Relaxed structures: R-3c Al2O3(01-12) on Cmce KO(111)

3 cells of Al2O3(01-12) on 2 of KO(111), with [2-1-10] along [1-10]; the film is strained by +4.9% and +0.7% in the plane and −1.7% along its normal. The learned potential PET-MAD placed the film on the substrate, for up to three pairs of terminations. DFT then relaxed up to 6 Å on each side of the interface, with the rest of the substrate held and the rest of the film rigid, and the same atoms of each slab alone.

The interface (60 Al, 40 K and 130 O atoms), relaxed in r2SCAN+rVV10:
230
Lattice="4.8002 0 0 -0.3499 16.0341 0 0 0 50.4" pbc="T T F"
K 3.811 3.9 7.371
K 3.636 11.917 7.371
O 1.415 4.815 7.927
K 2.187 7.412 7.883
O 1.24 12.832 7.927
K 2.012 15.429 7.883
O 3.83 1.532 8.516
O 3.655 9.549 8.516
O 4.706 0.316 8.66
O 4.531 8.333 8.66
K 1.42 2.437 9.183
O 2.272 5.035 9.154
K 1.245 10.454 9.183
O 2.096 13.052 9.154
K -0.103 5.983 9.876
K -0.278 14 9.876
K 3.908 1.014 11.1
K 3.733 9.031 11.1
O 1.521 1.936 11.797
K 2.344 4.49 11.79
O 1.346 9.953 11.797
K 2.169 12.507 11.79
O 3.834 6.648 12.32
O 3.659 14.665 12.32
O -0.083 5.428 12.471
O -0.258 13.444 12.471
O 2.404 2.13 13.002
K 1.424 7.585 13.008
O 2.229 10.146 13.002
K 1.249 15.602 13.008
K 0.014 3.055 13.705
K -0.161 11.072 13.705
K 3.911 6.15 14.929
K 3.736 14.167 14.929
K 2.502 1.62 15.627
O 1.521 7.075 15.633
K 2.327 9.637 15.627
O 1.346 15.092 15.633
O 4.009 3.777 16.163
O 3.834 11.794 16.163
O 0.092 2.557 16.315
O -0.083 10.574 16.315
O 2.404 7.276 16.846
O 2.229 15.293 16.846
K 1.599 4.715 16.851
K 1.424 12.732 16.851
K 0.189 0.185 17.549
K 0.014 8.202 17.549
K 4.086 3.279 18.773
K 3.911 11.296 18.773
O 1.696 4.205 19.476
K 2.502 6.767 19.471
O 1.521 12.222 19.476
K 2.327 14.784 19.471
O 4.184 0.907 20.007
O 4.009 8.924 20.007
O -0.092 15.721 20.111
O 0.108 7.74 20.208
O 2.609 4.436 20.64
K 1.579 9.912 20.613
K 1.764 1.833 20.662
O 2.376 12.378 20.709
K 0.214 5.296 21.34
K -0.012 13.355 21.422
K 4.168 0.301 22.571
K 3.954 8.25 22.673
O 1.819 1.283 23.192
K 2.696 3.942 23.228
K 2.352 12.062 23.629
O 4.294 6.083 23.736
O 3.905 14.039 23.789
O 0.281 4.82 23.853
O -0.054 12.811 23.994
O 2.747 1.589 24.334
O 2.318 9.457 24.471
K 1.313 15.117 24.741
K 0.327 2.504 24.883
K 1.793 6.702 24.955
K -0.009 10.287 25.198
O 2.803 8.936 25.793
O 1.34 11.079 27.332
O 1.589 0.317 27.427
O 0.736 2.974 27.422
O 1.452 5.668 27.406
O 0.583 8.337 27.378
Al 2.119 9.295 27.447
O 0.513 13.731 27.412
Al 2.173 3.964 27.84
Al -0.034 6.642 27.828
Al -0.109 12.021 27.825
Al 0.112 1.243 27.878
Al 1.976 14.624 27.883
O 3.644 10.458 28.225
O 3.307 2.372 28.311
O 3.721 5.028 28.261
O 3.203 7.696 28.291
O 3.073 13.092 28.303
O 3.503 15.744 28.304
Al 4.676 3.583 29.043
Al 2.274 6.285 29.043
Al 4.599 8.976 28.975
Al 2.165 11.498 29.006
Al 2.396 0.902 29.066
Al 4.469 14.263 29.057
O 1.474 9.695 29.423
O 0.732 1.62 29.532
O 1.537 4.303 29.511
O 0.619 6.959 29.502
O 0.507 12.34 29.505
O 1.321 15.018 29.533
O 3.974 3.479 30.745
O 3.022 6.137 30.74
O 3.884 8.83 30.715
O 2.909 11.483 30.734
O 3.749 14.177 30.75
O 3.141 0.801 30.755
Al -0.13 6.935 31.139
Al 2.207 9.597 31.099
Al -0.245 12.247 31.149
Al -0.012 1.573 31.174
Al 2.312 4.263 31.15
Al 2.087 14.933 31.169
O 0.937 0.086 31.847
O 1.414 2.753 31.831
O 0.819 5.43 31.835
O 1.306 8.099 31.811
O 0.707 10.773 31.825
O 1.182 13.441 31.831
Al 2.369 1.261 32.484
Al 4.714 3.927 32.489
Al 2.252 6.605 32.484
Al 4.597 9.271 32.489
Al 2.136 11.95 32.484
Al 4.48 14.616 32.489
O 4.027 2.041 32.85
O 3.042 4.703 32.85
O 3.91 7.386 32.85
O 2.925 10.048 32.85
O 3.794 12.73 32.85
O 2.808 15.392 32.85
O 1.645 1.173 34.177
O 0.661 3.837 34.176
O 1.529 6.518 34.177
O 0.544 9.182 34.176
O 1.412 11.862 34.177
O 0.427 14.527 34.176
Al -0.026 1.953 34.538
Al 2.317 4.619 34.542
Al -0.143 7.297 34.538
Al 2.2 9.963 34.542
Al -0.259 12.642 34.538
Al 2.083 15.308 34.542
O 3.868 0.448 35.213
O 3.269 3.127 35.225
O 3.751 5.792 35.213
O 3.152 8.472 35.225
O 3.634 11.137 35.213
O 3.036 13.816 35.225
Al 2.364 1.623 35.9
Al 4.703 4.301 35.896
Al 2.247 6.967 35.9
Al 4.586 9.646 35.896
Al 2.131 12.312 35.9
Al 4.47 14.991 35.896
O 0.692 2.399 36.262
O 1.56 5.082 36.262
O 0.575 7.744 36.262
O 1.444 10.426 36.262
O 0.459 13.088 36.262
O 1.327 15.771 36.262
O 3.111 1.533 37.588
O 3.979 4.213 37.588
O 2.994 6.878 37.588
O 3.862 9.558 37.588
O 2.878 12.223 37.588
O 3.746 14.903 37.588
Al 2.308 4.993 37.95
Al 2.191 10.338 37.95
Al 2.075 15.683 37.95
Al -0.033 2.315 37.954
Al -0.15 7.659 37.954
Al -0.266 13.004 37.954
O 0.919 0.823 38.637
O 1.401 3.488 38.625
O 0.803 6.167 38.637
O 1.285 8.833 38.625
O 0.686 11.512 38.637
O 1.168 14.177 38.625
Al 2.348 1.998 39.301
Al -0.098 4.663 39.308
Al 2.231 7.343 39.301
Al -0.214 10.008 39.308
Al 2.115 12.687 39.301
Al -0.331 15.352 39.308
O 3.155 0.089 39.705
O 3.997 2.773 39.702
O 3.038 5.434 39.705
O 3.881 8.118 39.702
O 2.922 10.778 39.705
O 3.764 13.463 39.702
O 1.608 1.942 40.947
O 0.666 4.599 40.949
O 1.492 7.287 40.947
O 0.55 9.944 40.949
O 1.375 12.632 40.947
O 0.433 15.289 40.949
Al 4.733 2.659 41.41
Al 2.332 5.339 41.427
Al 4.616 8.004 41.41
Al 2.215 10.683 41.427
Al 4.5 13.349 41.41
Al 2.098 16.028 41.427
O 3.83 1.179 42.161
O 3.277 3.861 42.193
O 3.714 6.524 42.161
O 3.161 9.206 42.193
O 3.597 11.869 42.161
O 3.044 14.551 42.193
Al 2.204 2.296 42.647
Al 0.042 4.947 42.646
Al 2.087 7.64 42.647
Al -0.074 10.292 42.646
Al 1.97 12.985 42.647
Al -0.191 15.636 42.646
O 0.734 3.241 43.042
O 0.617 8.586 43.042
O 0.5 13.93 43.042
O 1.596 0.579 43.055
O 1.479 5.924 43.055
O 1.363 11.269 43.055

The strained slab of R-3c Al2O3(01-12) alone (60 Al and 90 O atoms), relaxed in r2SCAN+rVV10:
150
Lattice="4.8002 0 0 -0.3499 16.0341 0 0 0 28.8" pbc="T T F"
O 1.582 0.326 6.584
O 0.719 2.99 6.573
O 1.465 5.671 6.584
O 0.604 8.334 6.573
O 1.349 11.016 6.584
O 0.487 13.679 6.573
Al 0.112 1.272 6.978
Al 2.157 3.963 6.979
Al -0.005 6.617 6.978
Al 2.041 9.308 6.979
Al -0.121 11.961 6.978
Al 1.924 14.652 6.979
O 3.721 5.052 7.438
O 3.605 10.397 7.439
O 3.488 15.742 7.439
O 3.286 2.388 7.467
O 3.169 7.732 7.468
O 3.053 13.077 7.468
Al 2.383 0.902 8.211
Al 4.669 3.571 8.197
Al 2.266 6.247 8.212
Al 4.552 8.915 8.197
Al 2.15 11.591 8.212
Al 4.436 14.26 8.197
O 0.707 1.622 8.678
O 1.534 4.308 8.676
O 0.59 6.967 8.678
O 1.418 9.652 8.676
O 0.474 12.311 8.678
O 1.301 14.998 8.676
O 3.117 0.791 9.915
O 3.962 3.475 9.913
O 3 6.136 9.916
O 3.846 8.82 9.913
O 2.884 11.481 9.916
O 3.729 14.165 9.913
Al -0.032 1.566 10.325
Al 2.297 4.244 10.319
Al -0.149 6.91 10.325
Al 2.18 9.589 10.319
Al -0.265 12.255 10.325
Al 2.064 14.934 10.319
O 0.916 0.078 11.01
O 1.395 2.743 10.999
O 0.8 5.422 11.01
O 1.279 8.087 10.999
O 0.683 10.767 11.011
O 1.162 13.432 11
Al 2.348 1.252 11.658
Al 4.693 3.918 11.663
Al 2.232 6.597 11.658
Al 4.576 9.263 11.663
Al 2.115 11.942 11.658
Al 4.46 14.608 11.663
O 4.006 2.033 12.024
O 3.021 4.694 12.024
O 3.889 7.377 12.024
O 2.904 10.039 12.024
O 3.773 12.722 12.024
O 2.788 15.384 12.024
O 1.625 1.165 13.351
O 0.64 3.829 13.351
O 1.508 6.509 13.351
O 0.523 9.174 13.351
O 1.391 11.854 13.351
O 0.406 14.518 13.351
Al 4.753 1.944 13.712
Al 2.296 4.61 13.716
Al 4.637 7.289 13.712
Al 2.179 9.955 13.716
Al 4.52 12.634 13.712
Al 2.062 15.3 13.716
O 3.847 0.439 14.387
O 3.248 3.118 14.4
O 3.73 5.784 14.387
O 3.132 8.463 14.4
O 3.614 11.128 14.387
O 3.015 13.808 14.4
Al 2.343 1.614 15.075
Al 4.682 4.293 15.07
Al 2.226 6.959 15.075
Al 4.565 9.637 15.07
Al 2.11 12.304 15.075
Al 4.449 14.982 15.07
O 0.671 2.39 15.436
O 1.539 5.073 15.436
O 0.554 7.735 15.436
O 1.423 10.418 15.436
O 0.438 13.08 15.436
O 1.306 15.763 15.436
O 3.09 1.525 16.763
O 3.958 4.205 16.763
O 2.973 6.87 16.763
O 3.842 9.55 16.763
O 2.857 12.214 16.763
O 3.725 14.894 16.763
Al 4.746 2.306 17.128
Al 2.287 4.985 17.124
Al 4.63 7.651 17.128
Al 2.17 10.329 17.124
Al 4.513 12.996 17.128
Al 2.054 15.674 17.124
O 0.898 0.814 17.811
O 1.38 3.48 17.799
O 0.782 6.159 17.811
O 1.264 8.824 17.799
O 0.665 11.504 17.811
O 1.147 14.169 17.799
Al 2.327 1.99 18.476
Al 4.682 4.654 18.482
Al 2.21 7.334 18.476
Al 4.565 9.999 18.482
Al 2.094 12.679 18.476
Al 4.449 15.344 18.482
O 3.134 0.081 18.879
O 3.976 2.765 18.877
O 3.017 5.425 18.879
O 3.86 8.11 18.877
O 2.901 10.77 18.879
O 3.743 13.454 18.877
O 1.588 1.934 20.122
O 0.646 4.591 20.123
O 1.471 7.279 20.122
O 0.529 9.936 20.123
O 1.354 12.623 20.122
O 0.412 15.28 20.123
Al 4.712 2.651 20.584
Al 2.311 5.33 20.601
Al 4.595 7.996 20.584
Al 2.194 10.675 20.601
Al 4.479 13.34 20.584
Al 2.077 16.02 20.601
O 3.809 1.171 21.335
O 3.693 6.516 21.335
O 3.576 11.86 21.335
O 3.257 3.853 21.368
O 3.14 9.198 21.368
O 3.023 14.542 21.368
Al 2.183 2.287 21.822
Al 0.021 4.939 21.821
Al 2.066 7.632 21.822
Al -0.095 10.284 21.821
Al 1.95 12.977 21.822
Al -0.212 15.628 21.821
O 1.575 0.571 22.229
O 0.713 3.233 22.216
O 1.458 5.915 22.229
O 0.596 8.577 22.216
O 1.342 11.26 22.229
O 0.479 13.922 22.216
